Relaxed crystal structures

Ni2Pb (P63/mmc), relaxed in r2SCAN:
{"group": "P6_3/mmc", "cell": {"a": 4.361, "c": 5.347}, "sites": [["Ni", "2a", 0, 0, 0], ["Ni", "2c", "1/3", "2/3", 0.25], ["Pb", "2d", "1/3", "2/3", 0.75]]}
